Relaxed point defects in Sc2TeS2 (Immm)

Each is one defect in a periodic cell, named by the atoms that it adds and removes. Nearby atoms may have rearranged, and its site needn't be the most stable one. Unless it was free, the lattice is the bulk crystal's, which may come from another functional.

One interstitial H atom (HS20Sc20Te10, charge +1), loosely relaxed in r2SCAN+rVV10:
51
Lattice="-3.8995 10.1589 0 -5.8493 -7.6192 -6.2654 -9.7488 -2.5397 6.2654" pbc="T T T"
Te -7.776 -2.592 -6.255
Sc -9.752 -2.519 -4.125
Sc -5.89 -2.539 -4.055
Sc -9.767 2.568 -4.122
S -9.748 0.023 -3.863
S -5.851 0.004 -3.891
S -9.727 -5.065 -3.827
S -5.863 -5.063 -3.775
S -11.688 -7.599 -2.496
S -7.798 2.553 -2.468
S -11.708 -2.539 -2.41
S -7.825 -2.522 -2.417
S -3.901 -2.524 -2.426
S -11.702 2.553 -2.445
Sc -11.663 -5.08 -2.191
Sc -15.588 0.027 -2.17
Sc -11.699 0.014 -2.155
Sc -7.805 0.028 -2.163
Sc -3.912 0.015 -2.164
Sc -7.816 -5.073 -2.098
Sc -7.813 5.091 -2.094
H -13.652 -7.374 0.004
Te -13.656 -5.566 0.014
Te -9.773 -5.048 0.019
Te -9.75 0.021 -0.026
Te -5.846 0.028 -0.021
Te -1.941 0.026 -0.027
Te -13.664 0.063 -0.021
Te -17.546 0.48 -0.01
Te -5.858 5.011 0.021
Te -9.757 5.12 0.029
Sc -15.574 0.022 2.144
Sc -11.713 0.014 2.088
Sc -7.795 0.019 2.09
Sc -3.874 0.011 2.105
Sc -11.644 -5.086 2.222
Sc -11.692 5.1 2.16
Sc -7.802 5.085 2.162
S -11.718 -2.545 2.393
S -7.797 -2.525 2.438
S -11.729 2.558 2.43
S -7.793 7.629 2.427
S -15.577 2.558 2.496
S -7.81 2.555 2.451
S -13.64 0.009 3.808
S -9.778 0.017 3.77
S -13.618 5.106 3.894
S -9.75 5.09 3.887
Sc -9.771 -2.502 4.093
Sc -9.807 2.542 4.072
Sc -13.644 2.543 4.178

One interstitial H atom (HS20Sc20Te10, charge -1), relaxed in r2SCAN+rVV10:
51
Lattice="-3.8995 10.1589 0 -5.8493 -7.6192 -6.2654 -9.7488 -2.5397 6.2654" pbc="T T T"
Sc -9.754 -2.555 -4.184
S -9.746 -0.074 -4.168
Sc -5.858 -2.518 -4.135
S -9.771 -5.072 -3.847
S -5.853 -5.095 -3.813
S -5.892 0.015 -3.808
Sc -9.762 2.457 -3.847
S -11.691 -2.5 -2.492
S -7.822 -2.495 -2.499
S -3.909 -2.518 -2.453
S -11.712 -7.595 -2.442
S -11.869 2.618 -2.404
S -7.634 2.604 -2.435
Sc -11.71 -5.033 -2.163
Sc -7.825 -5.014 -2.16
Sc -11.459 0.121 -2.17
Sc -8.034 0.107 -2.187
Sc -7.788 5.112 -2.173
Sc -15.577 0.019 -2.08
Sc -3.94 0.022 -2.108
H -9.741 1.203 -2.086
Te -13.649 -5.047 -0.006
Te -9.746 -4.93 -0.002
Te -17.566 0.032 0.047
Te -13.566 0.029 -0.039
Te -5.924 0.017 -0.033
Te -1.94 0.094 0.034
Te -5.864 5.014 -0.046
Te -9.751 5.158 -0.014
Te -9.746 -0.579 0.082
Sc -11.689 -5.055 2.142
Sc -15.539 0.004 2.059
Sc -11.678 -0.006 2.127
Sc -7.792 0.001 2.131
Sc -3.947 -0.005 2.086
Sc -11.677 5.105 2.138
Sc -7.788 5.131 2.125
S -11.676 2.55 2.398
S -15.567 2.574 2.401
S -7.805 2.557 2.404
S -11.712 -2.539 2.51
S -7.764 -2.537 2.513
S -7.761 7.644 2.479
S -13.637 0.014 3.791
S -9.741 0.014 3.814
S -13.634 5.087 3.828
S -9.735 5.09 3.826
Sc -13.638 2.548 4.098
Sc -9.743 2.549 4.099
Sc -9.752 -2.528 4.181
Te -11.674 2.418 6.22

One interstitial Ag atom (AgS20Sc20Te10, charge +1), relaxed in r2SCAN+rVV10:
51
Lattice="-3.8995 10.1589 0 -5.8493 -7.6192 -6.2654 -9.7488 -2.5397 6.2654" pbc="T T T"
Sc -5.896 -2.548 -4.182
Sc -9.731 -2.547 -4.092
Sc -9.736 2.527 -4.082
S -5.871 -5.097 -3.852
S -9.765 -5.083 -3.831
S -9.761 -0.01 -3.814
S -5.872 -0.01 -3.838
S -3.926 -2.551 -2.496
S -11.722 -7.629 -2.431
S -7.797 -2.554 -2.438
S -11.712 -2.547 -2.443
S -11.712 2.526 -2.431
S -7.797 2.526 -2.427
Sc -3.934 0.004 -2.174
Sc -7.833 5.059 -2.175
Sc -11.725 -5.087 -2.138
Sc -7.813 -5.097 -2.148
Sc -15.653 -0.015 -2.102
Sc -11.692 -0.014 -2.097
Sc -7.809 -0.017 -2.133
Te -13.666 -5.072 -0.003
Te -9.746 -5.106 -0.021
Te -17.59 -0.032 0.008
Te -13.661 0.01 -0.001
Te -9.748 -0.037 0.007
Te -5.848 -0.03 0.002
Te -1.955 0.089 -0.008
Te -5.854 4.971 -0.01
Te -9.746 5.112 -0.007
Te -1.991 5.072 -0.023
Ag -6.862 7.611 -0.004
Sc -11.676 -5.092 2.09
Sc -15.602 -0.01 2.123
Sc -11.698 -0.02 2.128
Sc -7.808 -0.007 2.145
Sc -11.696 5.067 2.123
Sc -3.923 0.004 2.172
Sc -7.823 5.055 2.165
S -11.713 -2.557 2.431
S -7.799 -2.551 2.426
S -15.617 2.532 2.426
S -11.691 2.526 2.415
S -7.817 2.528 2.436
S -7.82 7.611 2.483
S -13.66 -0.005 3.817
S -9.765 -0.017 3.828
S -13.658 5.069 3.808
S -9.774 5.066 3.828
Sc -9.743 -2.55 4.078
Sc -13.64 2.531 4.06
Sc -9.765 2.525 4.128

One interstitial Ag atom (AgS20Sc20Te10, charge +3), relaxed in r2SCAN+rVV10:
51
Lattice="-3.8995 10.1589 0 -5.8493 -7.6192 -6.2654 -9.7488 -2.5397 6.2654" pbc="T T T"
Sc -5.933 -2.561 -4.196
Sc -9.761 -2.546 -4.096
Sc -9.743 2.515 -4.084
S -9.773 -5.089 -3.853
S -5.865 -5.112 -3.869
S -5.87 -0.024 -3.88
S -9.752 -0.019 -3.842
S -3.91 -2.554 -2.477
S -11.711 -7.638 -2.42
S -11.682 -2.554 -2.387
S -7.798 -2.556 -2.425
S -11.689 2.537 -2.408
S -7.779 2.512 -2.428
Sc -7.811 -5.09 -2.191
Sc -7.788 -0.028 -2.165
Sc -3.922 0.038 -2.236
Sc -7.796 5.015 -2.222
Sc -11.697 -5.101 -2.106
Sc -15.681 -0.02 -2.088
Sc -11.617 -0.016 -2.075
Te -13.65 -5.149 0.036
Te -9.701 -5.148 -0.008
Te -1.994 -0.192 -0.007
Te -17.597 0.033 0
Te -9.711 0.033 0.009
Te -5.832 -0.044 0.005
Te -13.648 0.055 -0.042
Te -1.996 5.034 -0.014
Te -5.858 5.071 -0.007
Te -9.716 5.231 -0.001
Ag -7.763 7.582 -0.003
Sc -11.618 -5.1 2.08
Sc -15.599 -0.019 2.1
Sc -11.691 -0.016 2.111
Sc -7.809 -0.03 2.176
Sc -3.907 0.026 2.211
Sc -7.779 5.001 2.23
Sc -11.688 5.055 2.193
S -11.707 -2.559 2.39
S -7.791 -2.567 2.421
S -15.587 2.52 2.41
S -11.671 2.527 2.426
S -7.797 2.503 2.462
S -7.786 7.594 2.469
S -13.652 -0.003 3.803
S -9.778 -0.025 3.837
S -13.66 5.07 3.838
S -9.744 5.062 3.868
Sc -9.762 -2.55 4.064
Sc -13.641 2.534 4.079
Sc -9.758 2.517 4.153

One interstitial Ag atom (AgS20Sc20Te10, charge +2, atomic moments summing to 0.7 μB), relaxed in r2SCAN+rVV10:
51
Lattice="-3.8995 10.1589 0 -5.8493 -7.6192 -6.2654 -9.7488 -2.5397 6.2654" pbc="T T T"
Sc -5.916 -2.558 -4.202
Sc -9.752 -2.544 -4.114
Sc -9.737 2.515 -4.088
S -5.862 -5.11 -3.863
S -5.872 -0.02 -3.865
S -9.766 -5.089 -3.847
S -9.753 -0.016 -3.824
S -3.91 -2.559 -2.522
S -11.713 -7.64 -2.423
S -11.678 -2.557 -2.402
S -7.797 -2.559 -2.444
S -11.689 2.535 -2.414
S -7.785 2.513 -2.425
Sc -7.811 -5.09 -2.185
Sc -7.798 -0.03 -2.152
Sc -3.927 0.021 -2.22
Sc -7.793 5.024 -2.211
Sc -11.708 -5.101 -2.118
Sc -15.667 -0.021 -2.078
Sc -11.637 -0.017 -2.068
Te -9.705 -5.153 -0.022
Te -13.655 -5.144 0.015
Te -1.984 -0.196 -0.005
Te -17.593 0.032 0.01
Te -13.647 0.035 -0.016
Te -9.713 -0.003 0.015
Te -5.839 -0.045 0.003
Te -5.862 5.08 -0.01
Te -1.989 5.057 -0.021
Te -9.713 5.241 0.002
Ag -7.765 7.588 -0.004
Sc -11.63 -5.098 2.072
Sc -15.593 -0.019 2.112
Sc -11.689 -0.014 2.119
Sc -7.804 -0.024 2.17
Sc -3.913 0.018 2.202
Sc -7.773 5.019 2.216
Sc -11.698 5.062 2.178
S -11.702 -2.557 2.408
S -7.788 -2.562 2.432
S -15.588 2.521 2.416
S -11.677 2.531 2.426
S -7.802 2.514 2.447
S -7.791 7.601 2.514
S -13.647 -0.012 3.812
S -9.771 -0.028 3.836
S -13.662 5.065 3.827
S -9.748 5.059 3.85
Sc -9.752 -2.557 4.079
Sc -13.645 2.528 4.086
Sc -9.758 2.515 4.142

One interstitial Na atom (NaS38Sc38Te19, charge +1), relaxed in r2SCAN+rVV10:
96
Lattice="9.7488 -7.6192 6.2654 1.9498 -12.6986 -6.2654 7.7991 0 -12.5309" pbc="T T T"
Sc 9.759 -12.663 -16.638
S 9.765 -10.148 -16.328
S 7.799 -12.699 -14.967
S 11.692 -12.704 -14.967
Sc 7.805 -10.158 -14.652
Sc 11.711 -10.155 -14.655
Te 13.643 -15.245 -12.547
Te 9.759 -10.155 -12.512
Te 13.658 -10.166 -12.508
Te 9.734 -5.1 -12.535
Sc 11.686 -15.243 -10.407
Sc 15.593 -15.239 -10.409
Sc 7.804 -10.165 -10.369
Sc 11.699 -10.156 -10.359
Sc 7.807 -5.115 -10.371
Sc 11.69 -5.071 -10.407
S 7.76 -2.54 -10.169
S 15.597 -17.766 -10.07
S 7.803 -12.7 -10.094
S 11.705 -12.694 -10.095
S 15.599 -12.698 -10.095
S 7.813 -7.633 -10.064
S 11.703 -7.619 -10.09
S 17.55 -15.25 -8.726
S 9.746 -15.242 -8.715
S 13.633 -15.25 -8.734
S 5.846 -10.167 -8.696
S 9.757 -10.166 -8.681
S 5.848 -5.085 -8.701
S 9.744 -5.08 -8.709
S 13.635 -5.066 -8.733
S 13.688 -10.158 -8.628
Sc 13.643 -17.778 -8.402
Sc 5.854 -12.703 -8.41
Sc 9.751 -12.706 -8.407
Sc 13.638 -12.734 -8.425
Sc 17.558 -12.735 -8.428
Sc 5.853 -7.632 -8.388
Sc 9.758 -7.628 -8.391
Sc 13.64 -7.583 -8.427
Sc 5.848 -2.545 -8.414
Sc 9.75 -2.543 -8.437
Te 11.696 -17.768 -6.27
Te 15.606 -17.737 -6.256
Te 15.599 -13.162 -6.266
Te 3.893 -12.695 -6.267
Te 7.798 -12.696 -6.265
Te 11.707 -12.705 -6.263
Na 15.596 -10.16 -6.266
Te 3.902 -7.634 -6.259
Te 7.802 -7.629 -6.257
Te 11.711 -7.596 -6.261
Te 15.597 -7.159 -6.266
Te 3.892 -2.535 -6.274
Te 7.79 -2.534 -6.29
Sc 9.746 -17.765 -4.143
Sc 13.654 -17.776 -4.127
Sc 5.848 -12.691 -4.122
Sc 9.745 -12.694 -4.122
Sc 13.638 -12.733 -4.102
Sc 1.955 -7.619 -4.13
Sc 5.85 -7.618 -4.113
Sc 9.744 -7.616 -4.117
Sc 13.638 -7.583 -4.104
Sc 5.847 -2.541 -4.129
S 5.843 -15.232 -3.85
S 13.683 -10.157 -3.898
S 9.753 -15.23 -3.835
S 13.648 -15.248 -3.807
S 5.852 -10.156 -3.815
S 9.752 -10.155 -3.827
S 1.945 -5.075 -3.836
S 5.849 -5.078 -3.837
S 9.751 -5.081 -3.833
S 11.7 -17.769 -2.459
S 7.797 -12.698 -2.436
S 11.701 -12.696 -2.432
S 3.898 -7.618 -2.433
S 7.8 -7.62 -2.428
S 11.704 -7.624 -2.43
S 3.898 -2.544 -2.439
Sc 7.795 -15.233 -2.162
Sc 11.7 -10.161 -2.16
Sc 7.8 -5.081 -2.153
Sc 11.694 -15.241 -2.139
Sc 7.803 -10.158 -2.137
Sc 3.904 -5.083 -2.148
Te 9.742 -15.277 -0.009
Te 9.757 -10.161 0.008
Te 5.85 -5.069 -0.009
Sc 7.801 -10.153 2.147
Sc 11.698 -10.157 2.159
S 7.801 -7.613 2.437
S 11.697 -7.622 2.432
S 9.715 -10.161 3.897
Sc 9.761 -7.585 4.103

One interstitial Fe atom (FeS20Sc20Te10, charge +2, atomic moments summing to 3.7 μB), relaxed in r2SCAN+rVV10:
51
Lattice="-3.8995 10.1589 0 -5.8493 -7.6192 -6.2654 -9.7488 -2.5397 6.2654" pbc="T T T"
Sc -5.895 -2.547 -4.217
Sc -9.734 -2.527 -4.137
Sc -9.718 2.515 -4.062
S -9.765 -5.084 -3.909
S -5.857 -5.105 -3.88
S -9.727 -0.005 -3.793
S -5.858 -0.012 -3.832
S -7.808 -2.558 -2.48
S -3.906 -2.553 -2.503
S -11.694 -7.63 -2.425
S -11.677 -2.55 -2.446
S -11.677 2.543 -2.396
S -7.771 2.522 -2.368
Sc -11.696 -5.086 -2.161
Sc -7.819 -5.078 -2.215
Sc -3.899 0.01 -2.196
Sc -7.801 5.047 -2.217
Sc -15.654 -0.013 -2.069
Sc -11.643 -0.015 -2.059
Sc -7.799 -0.036 -2.139
Te -13.641 -5.095 -0.012
Te -9.703 -5.123 -0.04
Te -5.799 -0.353 0.015
Te -1.988 -0.375 0.008
Te -9.706 -0.055 0.03
Te -17.579 0.019 0.031
Te -13.645 -0.001 0.003
Te -9.7 5.433 -0.022
Te -5.884 5.408 -0.023
Fe -7.791 7.607 -0.006
Sc -11.628 -5.088 2.058
Sc -11.689 -0.013 2.142
Sc -11.684 5.077 2.142
Sc -15.587 -0.016 2.152
Sc -7.806 -0.026 2.194
Sc -3.883 0.01 2.206
Sc -7.788 5.047 2.185
S -11.692 -2.55 2.429
S -15.59 2.529 2.413
S -11.671 2.537 2.399
S -7.789 2.52 2.391
S -7.799 -2.554 2.471
S -7.78 7.61 2.491
S -13.635 5.072 3.785
S -9.743 5.068 3.826
S -13.645 -0.002 3.864
S -9.764 -0.02 3.855
Sc -9.749 -2.559 4.112
Sc -13.63 2.544 4.06
Sc -9.745 2.531 4.112
Te -11.729 2.563 6.22

One interstitial Fe atom (FeS20Sc20Te10, charge +4, atomic moments summing to 3.8 μB), relaxed in r2SCAN+rVV10:
51
Lattice="-3.8995 10.1589 0 -5.8493 -7.6192 -6.2654 -9.7488 -2.5397 6.2654" pbc="T T T"
Sc -5.853 -2.522 -4.235
Sc -9.692 -2.495 -4.125
Sc -9.704 -7.576 -3.997
Sc -9.678 2.53 -4.03
S -9.737 -5.065 -3.935
S -5.83 -5.086 -3.914
S -5.835 0.015 -3.851
S -9.707 0.022 -3.795
S -7.765 -2.537 -2.49
S -3.868 -2.53 -2.518
S -11.672 -7.608 -2.401
S -11.637 -2.53 -2.432
S -11.642 2.571 -2.372
Sc -7.793 -5.045 -2.255
Sc -3.867 0.055 -2.259
S -7.735 2.55 -2.348
Sc -7.769 5.06 -2.287
Sc -11.665 -5.064 -2.171
Sc -7.782 -0.02 -2.159
Sc -15.622 0.005 -2.055
Sc -11.619 0.008 -2.049
Te -9.652 -5.111 -0.059
Te -13.603 -5.077 -0.034
Te -5.739 -0.491 0.008
Te -1.982 -0.495 0.011
Te -9.661 -0.053 0.031
Te -17.569 0.048 0.039
Te -13.617 0.027 0.015
Te -9.639 5.597 -0.028
Te -5.885 5.595 -0.03
Fe -7.762 7.632 -0.009
Sc -11.599 -5.059 2.036
Sc -11.653 0.017 2.148
Sc -15.556 0.009 2.153
Sc -7.791 -0.002 2.219
Sc -7.754 5.049 2.241
Sc -11.669 5.113 2.16
S -11.657 -2.521 2.405
S -7.754 2.545 2.361
S -15.55 2.554 2.384
S -11.638 2.568 2.373
S -7.757 -2.527 2.466
S -7.755 7.634 2.5
S -13.616 5.09 3.781
S -9.714 5.085 3.841
S -13.618 0.02 3.887
S -9.732 -0.004 3.874
Sc -13.58 2.566 4.027
Sc -9.703 -2.549 4.086
Sc -9.72 2.548 4.1
Te -11.713 2.618 6.217

One interstitial Fe atom (FeS20Sc20Te10, atomic moments summing to 2.3 μB), relaxed in r2SCAN+rVV10:
51
Lattice="-3.8995 10.1589 0 -5.8493 -7.6192 -6.2654 -9.7488 -2.5397 6.2654" pbc="T T T"
Sc -5.871 -2.534 -4.184
Sc -9.73 -2.523 -4.129
Sc -9.704 2.531 -4.051
S -9.739 -5.077 -3.918
S -5.83 -5.09 -3.878
S -9.707 0.006 -3.8
S -5.823 -0.003 -3.829
S -7.797 -2.545 -2.465
S -3.893 -2.54 -2.489
S -11.69 -7.613 -2.405
S -11.68 -2.536 -2.441
S -7.765 2.538 -2.351
S -11.674 2.55 -2.389
Sc -11.675 -5.073 -2.187
Sc -7.801 -5.07 -2.218
Sc -3.868 -0.002 -2.155
Sc -7.774 5.084 -2.183
Sc -15.614 0.002 -2.091
Sc -11.634 -0.004 -2.082
Sc -7.772 -0.017 -2.141
Te -9.702 -5.096 -0.032
Te -13.626 -5.045 -0.019
Te -5.803 -0.298 0.021
Te -1.955 -0.318 0.018
Te -17.55 0.011 0.031
Te -13.628 -0.029 0.016
Te -9.702 -0.045 0.029
Te -9.699 5.398 -0.023
Te -5.853 5.384 -0.022
Fe -7.778 7.63 -0.001
Sc -11.638 -5.081 2.089
Sc -11.673 5.088 2.146
Sc -15.576 -0.006 2.186
Sc -11.679 -0.006 2.168
Sc -7.797 -0.013 2.203
Sc -3.88 -0.005 2.177
Sc -7.788 5.082 2.151
S -11.664 -2.541 2.427
S -15.563 2.534 2.4
S -11.644 2.545 2.377
S -7.765 2.534 2.377
S -7.77 -2.542 2.461
S -7.762 7.62 2.486
S -13.632 5.082 3.8
S -9.739 5.081 3.834
S -13.637 0.007 3.886
S -9.76 -0.005 3.886
Sc -9.729 -2.549 4.115
Sc -9.724 2.546 4.095
Sc -13.607 2.553 4.06
Te -11.697 2.585 6.232

One interstitial Fe atom (FeS20Sc20Te10, charge +1, atomic moments summing to 3 μB), relaxed in r2SCAN+rVV10:
51
Lattice="-3.8995 10.1589 0 -5.8493 -7.6192 -6.2654 -9.7488 -2.5397 6.2654" pbc="T T T"
Sc -5.875 -2.544 -4.194
Sc -9.738 -2.534 -4.147
Sc -9.719 2.522 -4.07
S -9.757 -5.086 -3.908
S -5.854 -5.1 -3.87
S -9.73 -0.005 -3.792
S -5.853 -0.008 -3.821
S -11.683 -2.554 -2.457
S -7.806 -2.557 -2.484
S -3.902 -2.551 -2.491
S -11.687 -7.63 -2.441
S -11.68 2.538 -2.405
S -7.778 2.524 -2.369
Sc -11.695 -5.088 -2.176
Sc -7.818 -5.084 -2.207
Sc -7.81 5.073 -2.166
Sc -15.638 -0.012 -2.086
Sc -11.661 -0.018 -2.081
Sc -7.796 -0.028 -2.13
Sc -3.905 -0.012 -2.147
Te -13.641 -5.076 -0.02
Te -9.716 -5.118 -0.036
Te -1.965 -0.358 0.006
Te -5.818 -0.317 0.02
Te -9.727 -0.067 0.024
Te -17.565 0.019 0.028
Te -13.647 -0.027 0.01
Te -9.723 5.413 -0.021
Te -5.868 5.373 -0.031
Fe -7.793 7.606 -0.006
Sc -11.645 -5.089 2.075
Sc -11.694 -0.017 2.149
Sc -11.679 5.077 2.13
Sc -7.782 5.069 2.135
Sc -15.588 -0.014 2.167
Sc -7.803 -0.022 2.18
Sc -3.875 -0.016 2.155
S -11.697 -2.552 2.448
S -15.596 2.529 2.431
S -11.673 2.534 2.398
S -7.789 2.521 2.384
S -7.8 -2.553 2.473
S -7.783 7.608 2.481
S -13.633 5.07 3.782
S -9.736 5.069 3.808
S -13.645 -0.003 3.871
S -9.762 -0.016 3.855
Sc -9.753 -2.559 4.125
Sc -13.63 2.54 4.074
Sc -9.741 2.535 4.104
Te -11.706 2.579 6.23

One interstitial Fe atom (FeS20Sc20Te10, charge +3, atomic moments summing to 4.5 μB), loosely relaxed in r2SCAN+rVV10:
51
Lattice="-3.8995 10.1589 0 -5.8493 -7.6192 -6.2654 -9.7488 -2.5397 6.2654" pbc="T T T"
Sc -5.897 -2.545 -4.219
Sc -9.727 -2.516 -4.138
Sc -9.708 2.514 -4.052
S -9.769 -5.074 -3.918
S -5.859 -5.103 -3.882
S -9.73 -0.002 -3.793
S -5.859 -0.013 -3.829
S -7.807 -2.561 -2.482
S -3.902 -2.553 -2.48
S -11.699 -7.634 -2.423
S -11.676 -2.55 -2.448
S -11.676 2.54 -2.393
S -7.766 2.512 -2.358
Sc -11.696 -5.088 -2.157
Sc -7.827 -5.076 -2.225
Sc -3.897 0.053 -2.223
Sc -7.801 5.014 -2.247
Sc -15.659 -0.018 -2.061
Sc -11.64 -0.018 -2.057
Sc -7.807 -0.046 -2.139
Te -13.642 -5.091 -0.007
Te -9.695 -5.112 -0.042
Te -5.778 -0.384 0.017
Te -2.007 -0.4 0.013
Te -9.706 -0.079 0.027
Te -17.588 0.014 0.031
Te -13.645 -0.008 -0.001
Te -5.907 5.441 -0.026
Te -9.676 5.453 -0.024
Fe -7.792 7.607 -0.006
Sc -11.624 -5.085 2.05
Sc -15.589 -0.015 2.147
Sc -11.688 -0.011 2.144
Sc -11.693 5.077 2.148
Sc -7.823 -0.038 2.201
Sc -3.884 0.042 2.236
Sc -7.788 5.003 2.213
S -11.692 -2.55 2.427
S -15.584 2.532 2.411
S -11.669 2.537 2.39
S -7.788 2.504 2.382
S -7.795 -2.56 2.469
S -7.784 7.609 2.468
S -13.639 5.077 3.786
S -9.743 5.067 3.828
S -13.646 0.013 3.873
S -9.767 -0.02 3.865
Sc -9.741 -2.559 4.107
Sc -9.747 2.528 4.11
Sc -13.613 2.555 4.053
Te -11.729 2.599 6.224

One interstitial Co atom (CoS20Sc20Te10, charge +3), relaxed in r2SCAN+rVV10:
51
Lattice="-3.8995 10.1589 0 -5.8493 -7.6192 -6.2654 -9.7488 -2.5397 6.2654" pbc="T T T"
Sc -5.885 -2.54 -4.176
Sc -9.742 -2.505 -4.12
Sc -9.706 2.52 -4.065
S -9.761 -5.061 -3.887
S -5.848 -5.096 -3.871
S -9.692 0.009 -3.803
S -5.838 -0.002 -3.847
S -7.812 -2.548 -2.465
S -11.68 -7.624 -2.43
S -11.664 -2.536 -2.418
S -7.744 2.523 -2.385
S -11.657 2.559 -2.396
S -3.896 -2.54 -2.341
Sc -7.802 -5.059 -2.203
Sc -3.884 0.056 -2.219
Sc -7.783 5.032 -2.227
Sc -11.683 -5.08 -2.121
Sc -15.642 -0.002 -2.093
Sc -11.619 0.003 -2.094
Sc -7.763 -0.033 -2.148
Te -9.672 -5.16 -0.021
Te -13.627 -5.104 0.036
Te -5.717 -0.524 0.016
Te -2.042 -0.519 0.004
Te -13.624 0.033 -0.039
Te -9.67 -0.002 0.015
Te -17.583 0.067 0.018
Te -1.982 5.084 -0.017
Te -9.615 5.604 -0.011
Te -5.933 5.6 -0.021
Co -7.773 7.62 -0.002
Sc -11.609 -5.075 2.091
Sc -15.568 0.003 2.118
Sc -11.675 0.005 2.118
Sc -7.797 -0.027 2.194
Sc -3.868 0.049 2.223
Sc -7.766 5.024 2.216
Sc -11.659 5.09 2.159
S -7.76 7.62 2.338
S -11.687 -2.537 2.414
S -15.573 2.546 2.426
S -7.765 2.515 2.413
S -11.647 2.555 2.422
S -7.797 -2.549 2.465
S -9.756 -0.015 3.845
S -13.608 5.089 3.799
S -9.716 5.079 3.845
S -13.637 0.026 3.851
Sc -9.747 -2.55 4.103
Sc -9.727 2.535 4.146
Sc -13.608 2.568 4.069

One interstitial Co atom (CoS20Sc20Te10, charge +1, atomic moments summing to 2 μB), relaxed in r2SCAN+rVV10:
51
Lattice="-3.8995 10.1589 0 -5.8493 -7.6192 -6.2654 -9.7488 -2.5397 6.2654" pbc="T T T"
Sc -5.867 -2.522 -4.173
Sc -9.74 -2.509 -4.15
Sc -9.72 2.542 -4.069
S -9.758 -5.064 -3.898
S -5.85 -5.078 -3.856
S -9.721 0.018 -3.779
S -5.85 0.014 -3.804
S -11.686 -2.528 -2.461
S -7.813 -2.533 -2.478
S -11.691 -7.607 -2.438
S -3.904 -2.53 -2.45
S -7.777 2.548 -2.361
S -11.684 2.564 -2.405
Sc -11.696 -5.064 -2.17
Sc -7.814 -5.057 -2.191
Sc -7.804 5.091 -2.154
Sc -15.63 0.01 -2.097
Sc -11.671 0.007 -2.087
Sc -7.792 -0.008 -2.111
Sc -3.903 0.01 -2.128
Te -13.639 -5.054 -0.005
Te -9.721 -5.098 -0.029
Co -3.891 -2.52 0.003
Te -1.966 -0.373 0.018
Te -5.826 -0.345 0.03
Te -17.559 0.035 0.033
Te -13.649 0.003 0.012
Te -9.728 -0.038 0.027
Te -5.863 5.445 -0.019
Te -9.72 5.482 -0.015
Sc -11.653 -5.066 2.1
Sc -11.676 5.102 2.127
Sc -7.786 5.092 2.133
Sc -15.589 0.009 2.175
Sc -11.694 0.007 2.156
Sc -7.804 0.001 2.178
Sc -3.881 0.011 2.159
S -7.792 2.545 2.389
S -15.594 2.551 2.442
S -11.674 2.558 2.414
S -11.702 -2.528 2.461
S -7.807 -2.529 2.483
S -7.781 7.633 2.453
S -13.626 5.094 3.786
S -9.734 5.092 3.811
S -13.643 0.019 3.878
S -9.76 0.007 3.859
Sc -9.757 -2.537 4.141
Sc -13.632 2.564 4.094
Sc -9.74 2.557 4.113
Te -11.705 2.6 6.239

One interstitial Co atom (CoS20Sc20Te10, charge +2, atomic moments summing to 2.8 μB), loosely relaxed in r2SCAN+rVV10:
51
Lattice="-3.8995 10.1589 0 -5.8493 -7.6192 -6.2654 -9.7488 -2.5397 6.2654" pbc="T T T"
Sc -5.855 -2.529 -4.195
Sc -9.722 -2.51 -4.134
Sc -9.715 2.526 -4.07
S -9.743 -5.069 -3.883
S -5.838 -5.091 -3.883
S -9.72 0.01 -3.79
S -5.836 0.006 -3.821
S -7.784 -2.548 -2.48
S -3.878 -2.542 -2.47
S -11.679 -7.62 -2.407
S -11.667 -2.545 -2.445
S -7.76 2.531 -2.383
S -11.664 2.552 -2.387
Sc -11.689 -5.076 -2.152
Sc -7.784 -5.064 -2.197
Sc -3.885 0.035 -2.183
Sc -7.784 5.045 -2.222
Sc -15.629 -0.007 -2.077
Sc -11.648 -0.01 -2.073
Sc -7.783 -0.027 -2.136
Te -13.623 -5.069 -0.01
Te -9.696 -5.097 -0.039
Te -5.784 -0.37 0.02
Te -1.974 -0.384 0.013
Te -9.695 -0.055 0.029
Te -17.559 0.017 0.034
Te -13.63 -0.014 0.008
Te -9.679 5.466 -0.009
Te -5.872 5.452 -0.027
Co -7.777 7.621 -0.001
Sc -11.624 -5.071 2.073
Sc -15.566 -0.002 2.149
Sc -11.675 5.093 2.14
Sc -11.674 0.003 2.151
Sc -7.781 -0.016 2.195
Sc -3.872 0.035 2.22
Sc -7.767 5.046 2.18
S -11.678 -2.533 2.444
S -15.575 2.542 2.405
S -7.769 2.53 2.39
S -11.66 2.551 2.406
S -7.779 -2.539 2.472
S -7.775 7.622 2.468
S -13.626 5.08 3.791
S -9.725 5.074 3.815
S -13.634 0.011 3.87
S -9.743 -0.011 3.856
Sc -9.73 -2.553 4.122
Sc -9.728 2.538 4.11
Sc -13.622 2.556 4.068
Te -11.707 2.595 6.234
